Relaxed structures from a DFT study of CCCHCC adsorbed on Sc/Si-terminated ScSi(010) (axes c < a < b)

They can include metastable forms and reference structures, such as a clean host or a free molecule. Learned potentials proposed many of the starting structures, and made any amorphous part.

A slab (C5HSc32Si32), relaxed in rev-vdW-DF2 with the first 32 atoms held:
70
Lattice="10.8048 0 0 -0.896 10.7675 0 0 0 25" pbc="T T F"
Sc 0.619 0.673 6
Sc 6.022 0.673 6
Sc 3.096 3.365 6
Sc 8.499 3.365 6
Sc 0.171 6.057 6
Sc 5.574 6.057 6
Sc 2.648 8.749 6
Sc 8.051 8.749 6
Si 3.321 0.673 6.562
Si 8.723 0.673 6.562
Si 0.395 3.365 6.562
Si 5.798 3.365 6.562
Si 2.873 6.057 6.562
Si 8.275 6.057 6.562
Si -0.053 8.749 6.562
Si 5.35 8.749 6.562
Si 4.559 2.019 8.182
Si 9.961 2.019 8.182
Si 1.634 4.711 8.182
Si 7.036 4.711 8.182
Si 4.111 7.403 8.182
Si 9.514 7.403 8.182
Si 1.186 10.095 8.182
Si 6.588 10.095 8.182
Sc 1.858 2.019 8.744
Sc 7.26 2.019 8.744
Sc 4.335 4.711 8.744
Sc 9.738 4.711 8.744
Sc 1.41 7.403 8.744
Sc 6.812 7.403 8.744
Sc 3.887 10.095 8.744
Sc 9.289 10.095 8.744
Sc 4.594 2.02 10.942
Sc 9.958 2.028 10.91
Sc 1.642 4.736 10.929
Sc 4.095 7.411 10.942
Sc 6.549 10.1 10.925
Sc 7.055 4.704 10.959
Sc 9.508 7.38 10.952
Sc 1.201 10.072 10.95
Si 1.901 2.079 11.438
Si 7.279 2.015 11.533
Si 4.35 4.719 11.496
Si 9.751 4.702 11.527
Si 1.399 7.403 11.527
Si 6.793 7.397 11.475
Si 3.874 10.104 11.532
Si 9.234 10.075 11.454
Si 0.69 0.648 12.858
Si 7.965 8.762 13.045
Si 3.127 3.375 13.145
Si 0.212 5.997 13.125
Si 6.038 0.681 13.201
Si 8.511 3.378 13.156
Si 5.597 6.065 13.162
Si 2.624 8.744 13.195
Sc 3.292 0.694 13.63
Sc 5.808 3.379 13.604
Sc 2.892 6.044 13.595
Sc 5.338 8.753 13.598
Sc 8.902 0.673 13.713
Sc 0.402 3.193 13.698
Sc 8.349 6.154 13.78
Sc -0.2 8.679 13.764
C 0.286 1.242 14.667
C 9.831 10.741 15.08
C 9.235 7.429 15.411
C 9.757 8.458 15.924
C -0.48 9.75 15.95
H 0.378 9.965 16.604

A slab (C5HSc32Si32), relaxed in rev-vdW-DF2 with the first 32 atoms held:
70
Lattice="10.8048 0 0 -0.896 10.7675 0 0 0 25" pbc="T T F"
Sc 0.619 0.673 6
Sc 6.022 0.673 6
Sc 3.096 3.365 6
Sc 8.499 3.365 6
Sc 0.171 6.057 6
Sc 5.574 6.057 6
Sc 2.648 8.749 6
Sc 8.051 8.749 6
Si 3.321 0.673 6.562
Si 8.723 0.673 6.562
Si 0.395 3.365 6.562
Si 5.798 3.365 6.562
Si 2.873 6.057 6.562
Si 8.275 6.057 6.562
Si -0.053 8.749 6.562
Si 5.35 8.749 6.562
Si 4.559 2.019 8.182
Si 9.961 2.019 8.182
Si 1.634 4.711 8.182
Si 7.036 4.711 8.182
Si 4.111 7.403 8.182
Si 9.514 7.403 8.182
Si 1.186 10.095 8.182
Si 6.588 10.095 8.182
Sc 1.858 2.019 8.744
Sc 7.26 2.019 8.744
Sc 4.335 4.711 8.744
Sc 9.738 4.711 8.744
Sc 1.41 7.403 8.744
Sc 6.812 7.403 8.744
Sc 3.887 10.095 8.744
Sc 9.289 10.095 8.744
Sc 4.551 2.028 10.944
Sc 1.66 4.702 10.917
Sc 7.008 4.694 10.933
Sc 9.482 7.427 10.911
Sc 1.168 10.155 10.92
Sc 9.963 1.989 10.961
Sc 4.149 7.41 10.951
Sc 6.588 10.067 10.978
Si 9.677 4.649 11.417
Si 1.46 7.486 11.375
Si 7.255 1.993 11.508
Si 4.341 4.717 11.525
Si 3.885 10.105 11.5
Si 1.841 2.043 11.561
Si 6.816 7.385 11.562
Si 9.289 10.087 11.567
Si 0.175 6.086 12.69
Si 2.587 8.808 13.041
Si 6.016 0.636 13.189
Si 0.605 0.696 13.223
Si 3.102 3.384 13.158
Si 8.514 3.36 13.169
Si 5.627 6.011 13.151
Si 8.021 8.732 13.22
Sc 3.317 0.673 13.609
Sc 8.71 0.673 13.634
Sc 5.809 3.342 13.603
Sc 2.777 6.133 13.743
Sc 8.473 6.05 13.658
Sc -0.041 8.572 13.681
Sc 0.411 3.69 13.823
Sc 5.147 8.618 13.863
C 0.237 6.293 14.535
C 1.014 5.392 15.292
C 3.809 7.599 15.417
C 3.015 6.763 15.951
C 2.187 5.62 16.059
H 2.598 4.77 16.617

A slab (C5HSc32Si32), relaxed in rev-vdW-DF2 with the first 32 atoms held:
70
Lattice="10.8048 0 0 -0.896 10.7675 0 0 0 25" pbc="T T F"
Sc 0.619 0.673 6
Sc 6.022 0.673 6
Sc 3.096 3.365 6
Sc 8.499 3.365 6
Sc 0.171 6.057 6
Sc 5.574 6.057 6
Sc 2.648 8.749 6
Sc 8.051 8.749 6
Si 3.321 0.673 6.562
Si 8.723 0.673 6.562
Si 0.395 3.365 6.562
Si 5.798 3.365 6.562
Si 2.873 6.057 6.562
Si 8.275 6.057 6.562
Si -0.053 8.749 6.562
Si 5.35 8.749 6.562
Si 4.559 2.019 8.182
Si 9.961 2.019 8.182
Si 1.634 4.711 8.182
Si 7.036 4.711 8.182
Si 4.111 7.403 8.182
Si 9.514 7.403 8.182
Si 1.186 10.095 8.182
Si 6.588 10.095 8.182
Sc 1.858 2.019 8.744
Sc 7.26 2.019 8.744
Sc 4.335 4.711 8.744
Sc 9.738 4.711 8.744
Sc 1.41 7.403 8.744
Sc 6.812 7.403 8.744
Sc 3.887 10.095 8.744
Sc 9.289 10.095 8.744
Sc 4.56 2.036 10.94
Sc 9.953 1.959 10.941
Sc 1.65 4.7 10.914
Sc 7.024 4.708 10.944
Sc 9.489 7.379 10.917
Sc 1.174 10.113 10.949
Sc 4.123 7.427 10.959
Sc 6.574 10.086 10.954
Si 1.442 7.459 11.421
Si 1.855 2.004 11.549
Si 7.252 2.011 11.517
Si 9.684 4.617 11.461
Si 4.347 4.746 11.463
Si 6.806 7.387 11.525
Si 3.863 10.12 11.541
Si 9.287 10.052 11.494
Si 0.166 6.033 12.787
Si 3.167 3.434 13.041
Si 0.568 0.577 13.138
Si 5.979 0.683 13.199
Si 8.528 3.349 13.192
Si 5.552 6.057 13.195
Si 8.056 8.732 13.161
Si 2.644 8.801 13.171
Sc 8.698 0.656 13.601
Sc 5.811 3.371 13.599
Sc 8.356 6.066 13.634
Sc 5.356 8.744 13.609
Sc 2.653 6.047 13.709
Sc -0.026 8.505 13.737
Sc 3.188 0.816 13.839
Sc 0.541 3.331 13.756
C 0.297 6.504 14.671
C 0.916 5.33 15.115
C 2.075 2.141 15.35
C 1.416 3.077 15.899
C 0.653 4.269 16.004
H -0.212 4.297 16.683

A slab (C5HSc32Si32), relaxed in rev-vdW-DF2 with the first 32 atoms held:
70
Lattice="10.8048 0 0 -0.896 10.7675 0 0 0 25" pbc="T T F"
Sc 0.619 0.673 6
Sc 6.022 0.673 6
Sc 3.096 3.365 6
Sc 8.499 3.365 6
Sc 0.171 6.057 6
Sc 5.574 6.057 6
Sc 2.648 8.749 6
Sc 8.051 8.749 6
Si 3.321 0.673 6.562
Si 8.723 0.673 6.562
Si 0.395 3.365 6.562
Si 5.798 3.365 6.562
Si 2.873 6.057 6.562
Si 8.275 6.057 6.562
Si -0.053 8.749 6.562
Si 5.35 8.749 6.562
Si 4.559 2.019 8.182
Si 9.961 2.019 8.182
Si 1.634 4.711 8.182
Si 7.036 4.711 8.182
Si 4.111 7.403 8.182
Si 9.514 7.403 8.182
Si 1.186 10.095 8.182
Si 6.588 10.095 8.182
Sc 1.858 2.019 8.744
Sc 7.26 2.019 8.744
Sc 4.335 4.711 8.744
Sc 9.738 4.711 8.744
Sc 1.41 7.403 8.744
Sc 6.812 7.403 8.744
Sc 3.887 10.095 8.744
Sc 9.289 10.095 8.744
Sc 4.554 2.046 10.925
Sc 9.976 1.989 10.918
Sc 1.644 4.712 10.936
Sc 7.039 4.718 10.946
Sc 1.18 10.093 10.938
Sc 4.113 7.421 10.953
Sc 9.502 7.384 10.954
Sc 6.589 10.089 10.956
Si 1.861 2.017 11.515
Si 7.26 2.015 11.467
Si 4.337 4.727 11.513
Si 9.754 4.701 11.464
Si 1.405 7.401 11.513
Si 6.812 7.404 11.53
Si 3.88 10.11 11.49
Si 9.285 10.073 11.53
Si 5.97 0.748 13.042
Si 8.577 3.305 12.98
Si 5.53 6.123 13.119
Si 8.081 8.679 13.143
Si 0.61 0.652 13.169
Si 3.113 3.382 13.173
Si 0.128 6.03 13.174
Si 2.669 8.768 13.17
Sc 3.324 0.694 13.597
Sc 0.387 3.337 13.596
Sc 2.846 6.07 13.6
Sc -0.037 8.725 13.604
Sc 5.914 3.461 13.738
Sc 8.625 0.619 13.81
Sc 8.156 5.834 13.829
Sc 5.43 8.92 13.82
C 7.335 4.215 15.402
C 6.285 10.3 15.392
C 7.636 3.059 15.811
C 7.659 0.568 15.943
C 8.249 1.822 16.135
H 9.123 1.894 16.796

A slab (C5HSc32Si32), relaxed in rev-vdW-DF2 with the first 32 atoms held:
70
Lattice="10.8048 0 0 -0.896 10.7675 0 0 0 25" pbc="T T F"
Sc 0.619 0.673 6
Sc 6.022 0.673 6
Sc 3.096 3.365 6
Sc 8.499 3.365 6
Sc 0.171 6.057 6
Sc 5.574 6.057 6
Sc 2.648 8.749 6
Sc 8.051 8.749 6
Si 3.321 0.673 6.562
Si 8.723 0.673 6.562
Si 0.395 3.365 6.562
Si 5.798 3.365 6.562
Si 2.873 6.057 6.562
Si 8.275 6.057 6.562
Si -0.053 8.749 6.562
Si 5.35 8.749 6.562
Si 4.559 2.019 8.182
Si 9.961 2.019 8.182
Si 1.634 4.711 8.182
Si 7.036 4.711 8.182
Si 4.111 7.403 8.182
Si 9.514 7.403 8.182
Si 1.186 10.095 8.182
Si 6.588 10.095 8.182
Sc 1.858 2.019 8.744
Sc 7.26 2.019 8.744
Sc 4.335 4.711 8.744
Sc 9.738 4.711 8.744
Sc 1.41 7.403 8.744
Sc 6.812 7.403 8.744
Sc 3.887 10.095 8.744
Sc 9.289 10.095 8.744
Sc 4.571 2.016 10.922
Sc 7.031 4.721 10.925
Sc 4.101 7.4 10.949
Sc 9.503 7.407 10.925
Sc 1.19 10.084 10.922
Sc 6.59 10.105 10.949
Sc 9.977 2.032 10.959
Sc 1.623 4.694 10.959
Si 1.873 2.005 11.49
Si 7.275 2.03 11.512
Si 4.323 4.71 11.506
Si 9.731 4.717 11.481
Si 1.4 7.387 11.512
Si 6.8 7.414 11.507
Si 3.893 10.09 11.504
Si 9.289 10.107 11.506
Si 0.66 0.65 13.095
Si 3.123 3.326 13.095
Si 8.515 3.411 13.105
Si 0.126 6.037 13.105
Si 6.032 0.673 13.156
Si 5.548 6.061 13.161
Si 2.649 8.738 13.156
Si 8.045 8.774 13.161
Sc 3.329 0.665 13.586
Sc 5.813 3.367 13.584
Sc 8.252 6.078 13.581
Sc -0.053 8.733 13.584
Sc 5.346 8.752 13.606
Sc 8.774 0.765 13.749
Sc 2.785 5.998 13.749
Sc 0.456 3.309 14.055
C 9.632 1.801 15.486
C 1.823 5.057 15.486
C -0.172 2.244 16.113
C 1.465 4.023 16.113
C 1.097 2.72 16.439
H 1.843 2.033 16.86
